Relaxed point defects in Ag2TeO4 (C2/c)

Each is one defect in a periodic cell, named by the atoms that it adds and removes. Nearby atoms may have rearranged, and its site needn't be the most stable one. Unless it was free, the lattice is the bulk crystal's, which may come from another functional.

N in place of one O atom (Ag36NO71Te18, charge -1), loosely relaxed in r2SCAN:
126
Lattice="0 9.2939 0 0.218 0 -13.7187 -13.4903 4.6469 0.0023" pbc="T T T"
Te -13.267 4.679 -13.615
O -1.318 6.024 -13.251
O -10.226 6.08 -13.282
O -5.771 10.712 -13.282
O -2.863 3.575 -13.087
O -7.347 8.23 -13.115
O -11.822 12.833 -13.106
Ag -7.626 5.989 -12.852
Ag -12.07 10.672 -12.769
Ag -3.033 1.355 -12.732
O -3.953 6.063 -12.405
O -8.413 10.715 -12.431
Te -6.941 2.695 -12.302
O -5.401 3.915 -12.265
Te -11.472 7.337 -12.277
Te -2.465 7.337 -12.283
O -9.892 8.573 -12.298
N -12.974 6.075 -12.226
O -0.911 8.487 -12.242
O -8.032 4.064 -11.65
O -3.574 8.712 -11.667
O -12.474 8.798 -11.636
Ag -1.295 3.922 -11.422
Ag -10.336 4.048 -11.41
Ag -5.908 8.707 -11.358
O -2.014 6.602 -10.614
O -10.827 6.744 -10.589
O -6.464 11.239 -10.65
Ag -4.364 2.046 -10.287
Ag -4.297 5.04 -10.284
Ag -12.806 5.122 -10.254
Ag 0.136 6.745 -10.317
Ag -8.746 6.751 -10.318
Ag -9.007 9.703 -10.317
O -2.269 1.991 -9.932
O -6.654 6.662 -9.945
O -11.21 11.303 -9.94
Ag -7.234 4.111 -9.288
Ag -2.769 8.71 -9.253
Ag -11.762 8.763 -9.26
O -9.605 4.105 -8.911
O -0.625 4.075 -8.923
O -5.099 8.77 -8.891
Te -1.741 2.722 -8.296
O -3.285 3.955 -8.319
Te -6.205 7.403 -8.278
O -7.767 8.601 -8.328
Te -10.72 12.04 -8.288
O -12.284 13.248 -8.328
O -0.284 1.436 -8.161
O -4.734 6.12 -8.154
O -9.25 10.747 -8.179
Ag -1.081 6.026 -7.827
Ag -10.052 6.051 -7.818
Ag -5.584 10.702 -7.777
O -5.833 3.642 -7.505
O -1.334 8.245 -7.479
O -10.322 8.267 -7.499
O -2.918 1.443 -7.303
O -7.382 6.11 -7.318
O -11.902 10.756 -7.322
Te 0.087 0.014 -6.851
Te -4.388 4.668 -6.855
Te -8.886 9.308 -6.867
O -1.398 3.216 -6.404
O -5.876 7.883 -6.386
O -10.38 12.524 -6.402
O -11.958 5.704 -6.228
O -2.949 5.698 -6.206
O -7.46 10.356 -6.216
Ag -7.7 3.29 -5.925
Ag -12.21 7.923 -5.914
Ag -3.199 7.929 -5.908
O -4.046 3.217 -5.547
O -8.523 7.871 -5.547
O -13.021 12.526 -5.526
O -1.015 0.722 -5.377
Te -2.567 1.936 -5.425
O -5.5 5.373 -5.384
Te -7.048 6.589 -5.425
O -10.005 10.018 -5.4
Te -11.557 11.234 -5.436
O -8.161 5.226 -4.804
O -12.665 9.869 -4.81
O -3.664 9.867 -4.777
Ag -10.529 5.223 -4.473
Ag -6.021 9.85 -4.465
Ag -1.533 5.218 -4.437
O -2.083 2.693 -3.777
O -6.56 7.321 -3.768
O -11.059 11.961 -3.779
Ag 0.027 2.602 -3.409
Ag -4.402 4.277 -3.428
Ag -4.437 7.252 -3.412
Ag -9.028 8.921 -3.439
Ag 0.03 8.904 -3.378
Ag -8.939 11.9 -3.434
O -6.819 2.652 -3.105
O -11.347 7.294 -3.09
O -2.314 7.296 -3.075
Ag -7.385 5.202 -2.394
Ag -2.832 9.838 -2.385
Ag -11.873 9.858 -2.398
O -9.739 5.205 -2.104
O -5.212 9.847 -2.082
O -0.725 5.2 -2.047
O -3.383 5.339 -1.477
O -7.874 9.983 -1.496
Te -6.327 11.2 -1.451
O -12.384 5.336 -1.447
Te -10.85 6.553 -1.43
Te -1.825 6.568 -1.404
O -9.369 7.845 -1.356
O -4.868 3.198 -1.333
O -0.383 7.861 -1.264
Ag -10.224 12.566 -0.973
Ag -1.132 3.256 -0.863
Ag -5.669 7.918 -0.915
O -5.934 5.671 -0.66
O -10.417 10.335 -0.68
O -1.454 1.019 -0.631
O -7.503 3.19 -0.471
O -3.041 7.821 -0.454
O -12.001 7.85 -0.466
Te -4.499 4.63 -0.01
Te -9.004 9.274 -0.029

N in place of one O atom (Ag36NO71Te18, charge +1), loosely relaxed in r2SCAN:
126
Lattice="0 9.2939 0 0.218 0 -13.7187 -13.4903 4.6469 0.0023" pbc="T T T"
Te 0.191 0.021 -13.685
Te -4.289 4.696 -13.699
O -10.295 6.206 -13.535
O -5.722 10.755 -13.295
O -1.318 6.133 -13.243
O -7.352 8.236 -13.189
O -11.828 12.938 -13.124
O -2.857 3.66 -13.032
Ag -7.686 5.961 -12.965
Ag -3.11 1.402 -12.818
Ag -12.015 10.71 -12.673
O -12.901 6.11 -12.413
O -3.949 6.137 -12.38
Te -11.416 7.404 -12.389
O -8.326 10.702 -12.382
Te -6.894 2.716 -12.267
O -9.877 8.623 -12.342
O -5.38 3.97 -12.236
Te -2.476 7.41 -12.236
O -0.904 8.619 -12.219
O -8.02 4.061 -11.612
O -12.471 8.719 -11.559
O -3.562 8.781 -11.595
Ag -5.955 8.755 -11.351
Ag -10.377 4.127 -11.314
Ag -1.394 4.171 -11.24
O -10.781 6.544 -10.838
O -1.954 6.646 -10.605
O -6.338 11.252 -10.644
Ag -8.675 6.771 -10.437
Ag -4.213 2.073 -10.287
Ag -4.372 5.02 -10.282
Ag -9.027 9.708 -10.347
Ag -13.311 11.423 -10.271
Ag -13.238 5.109 -10.241
O -11.151 11.477 -10.054
O -6.579 6.721 -9.978
O -2.083 2.013 -9.911
Ag -7.183 4.141 -9.308
Ag -11.718 8.732 -9.322
Ag -2.693 8.829 -9.263
O -0.557 4.147 -8.905
O -5.029 8.793 -8.828
O -9.47 3.93 -8.663
Te -1.625 2.774 -8.25
O -3.2 3.969 -8.332
Te -6.134 7.402 -8.282
O -7.687 8.607 -8.319
Te -10.761 11.94 -8.265
O -12.203 13.29 -8.261
O -4.669 6.111 -8.171
O -9.339 10.567 -8.215
O -0.109 1.532 -8.08
Ag -9.948 5.931 -8.05
Ag -1.12 6.105 -7.834
Ag -5.564 10.721 -7.825
O -10.251 8.042 -7.675
O -12.014 10.655 -7.561
O -5.763 3.612 -7.542
O -1.311 8.349 -7.504
O -7.305 6.063 -7.393
O -2.799 1.477 -7.313
Te -4.326 4.65 -6.883
Te -8.904 9.178 -6.911
Te -13.354 4.682 -6.806
O -1.329 3.286 -6.368
O -5.86 7.84 -6.37
O -10.465 12.18 -6.307
O -2.918 5.712 -6.196
Ag -7.769 3.249 -6.084
O -11.815 5.568 -6.113
O -7.647 10.312 -6.102
Ag -3.173 7.951 -5.927
Ag -11.478 7.618 -5.815
O -3.99 3.215 -5.566
O -8.523 7.74 -5.601
Te -7.032 6.495 -5.488
O -10.264 9.544 -5.518
O -13.055 12.546 -5.526
Te -2.488 1.97 -5.435
O -5.463 5.328 -5.42
Te -11.751 10.978 -5.444
O -0.922 0.816 -5.344
O -8.138 5.121 -4.9
O -3.588 9.892 -4.796
Ag -5.879 10.087 -4.67
Ag -10.459 4.865 -4.43
Ag -1.91 5.118 -4.246
N -12.567 7.629 -3.967
O -12.978 8.743 -3.889
O -2.077 2.769 -3.777
O -6.601 7.2 -3.794
O -11.039 11.642 -3.758
Ag -4.699 4.248 -3.452
Ag -4.496 7.251 -3.457
Ag -8.314 8.968 -3.509
Ag -8.935 11.816 -3.488
Ag -13.1 13.135 -3.359
O -6.821 2.779 -3.078
O -2.4 7.389 -3.048
Ag -0.543 1.803 -2.696
Ag -7.422 5.233 -2.385
Ag -3.012 9.763 -2.35
O -9.76 5.27 -2.222
O -5.283 9.908 -2.153
O -0.804 5.311 -2.077
Ag -12.112 10.444 -1.933
Te -10.865 6.729 -1.67
O -12.496 5.389 -1.519
O -3.416 5.402 -1.455
O -9.399 8.069 -1.48
O -7.868 10.114 -1.501
Te -1.925 6.64 -1.392
Te -6.312 11.29 -1.44
O -4.827 3.248 -1.309
O -0.426 7.88 -1.277
Ag -5.698 7.965 -0.958
Ag -10.059 12.729 -0.93
O -1.475 1.077 -0.62
O -5.941 5.722 -0.64
O -10.357 10.52 -0.573
O -7.478 3.253 -0.423
Ag -1.02 3.554 -0.389
O -3.065 7.921 -0.407
O -12.155 8.015 -0.44
Te -8.97 9.35 -0.06

N in place of one O atom (Ag36NO71Te18, atomic moments summing to 0.9 μB), loosely relaxed in r2SCAN:
126
Lattice="0 9.2939 0 0.218 0 -13.7187 -13.4903 4.6469 0.0023" pbc="T T T"
Te -4.278 4.618 -13.711
Te 0.189 0.027 -13.636
O -5.791 10.717 -13.291
O -10.221 6.082 -13.227
O -1.284 6.055 -13.235
O -2.886 3.509 -13.119
O -7.358 8.251 -13.115
O -11.869 12.85 -13.026
Ag -3.235 1.294 -12.832
Ag -7.587 6.008 -12.803
Ag -12.124 10.673 -12.776
O -3.899 6.006 -12.365
O -8.437 10.737 -12.428
Te -6.95 2.697 -12.297
Te -2.469 7.334 -12.261
Te -11.411 7.366 -12.273
O -9.897 8.616 -12.274
O -0.964 8.563 -12.252
O -5.4 3.903 -12.247
N -12.954 6.07 -12.18
Ag -1.082 3.021 -11.768
O -3.63 8.686 -11.694
O -12.53 8.77 -11.69
O -8.017 4.072 -11.614
Ag -10.315 3.971 -11.416
Ag -5.972 8.717 -11.316
O -6.468 11.218 -10.654
O -1.985 6.694 -10.574
O -10.855 6.787 -10.559
Ag -4.368 2.043 -10.269
Ag -12.733 5.006 -10.292
Ag -4.584 5.021 -10.266
Ag 0.127 6.638 -10.304
Ag -8.771 6.706 -10.274
Ag -8.927 9.669 -10.307
O -2.269 2.054 -9.941
O -6.679 6.649 -9.919
O -11.244 11.264 -9.945
Ag -7.269 4.015 -9.217
Ag -11.762 8.734 -9.233
Ag -2.799 8.708 -9.24
O -9.638 4.089 -8.976
O -0.584 4.103 -8.865
O -5.124 8.775 -8.909
Te -1.73 2.764 -8.285
O -3.262 3.999 -8.302
Te -6.214 7.41 -8.262
O -7.767 8.615 -8.321
Te -10.729 12.023 -8.304
O -12.287 13.25 -8.348
O -0.299 1.434 -8.204
O -9.26 10.744 -8.197
O -4.738 6.135 -8.146
Ag -1.126 6.05 -7.835
Ag -5.572 10.704 -7.772
Ag -10.025 6.018 -7.746
O -5.812 3.643 -7.485
O -10.302 8.265 -7.473
O -1.342 8.259 -7.49
O -2.917 1.479 -7.308
O -7.393 6.132 -7.288
O -11.904 10.761 -7.312
Te 0.08 0.035 -6.873
Te -8.874 9.327 -6.857
Te -4.379 4.691 -6.842
O -1.373 3.222 -6.38
O -5.863 7.906 -6.382
O -10.38 12.546 -6.433
O -11.974 5.733 -6.252
O -2.949 5.732 -6.187
O -7.453 10.4 -6.238
Ag -12.227 7.98 -5.982
Ag -7.668 3.326 -5.886
Ag -3.208 7.962 -5.927
O -4.021 3.251 -5.521
O -8.491 7.923 -5.513
O -13.021 12.55 -5.545
O -1.02 0.719 -5.385
Te -2.562 1.952 -5.425
O -5.502 5.386 -5.379
Te -7.032 6.624 -5.401
O -9.996 10.06 -5.4
Te -11.556 11.275 -5.435
O -8.152 5.268 -4.77
O -12.638 9.901 -4.774
O -3.67 9.89 -4.78
Ag -1.503 5.238 -4.455
Ag -10.492 5.255 -4.516
Ag -6.031 9.906 -4.477
O -2.049 2.671 -3.762
O -6.519 7.349 -3.751
O -11.061 12.027 -3.791
Ag -13.406 7.226 -3.469
Ag -4.311 4.324 -3.419
Ag -4.407 7.289 -3.422
Ag -9.3 8.913 -3.45
Ag -0.195 8.907 -3.408
Ag -8.961 11.934 -3.432
O -6.858 2.694 -3.097
O -11.305 7.212 -3.098
O -2.298 7.291 -3.062
Ag -7.343 5.259 -2.382
Ag -11.881 9.923 -2.402
Ag -2.916 9.921 -2.344
O -5.257 9.876 -2.085
O -9.695 5.18 -2.002
O -0.711 5.218 -2.029
O -3.36 5.314 -1.454
O -7.917 10.022 -1.496
Te -6.369 11.235 -1.45
O -12.366 5.305 -1.411
Te -10.834 6.527 -1.406
Te -1.833 6.57 -1.385
O -4.899 3.219 -1.339
O -9.384 7.858 -1.342
O -0.389 7.884 -1.26
Ag -1.197 3.252 -1.027
Ag -5.692 7.929 -0.943
Ag -10.225 12.541 -0.948
O -10.465 10.335 -0.651
O -1.452 1.076 -0.625
O -5.915 5.695 -0.612
O -11.999 7.816 -0.459
O -7.527 3.221 -0.449
O -3.051 7.809 -0.445
Te -9.01 9.293 -0.034
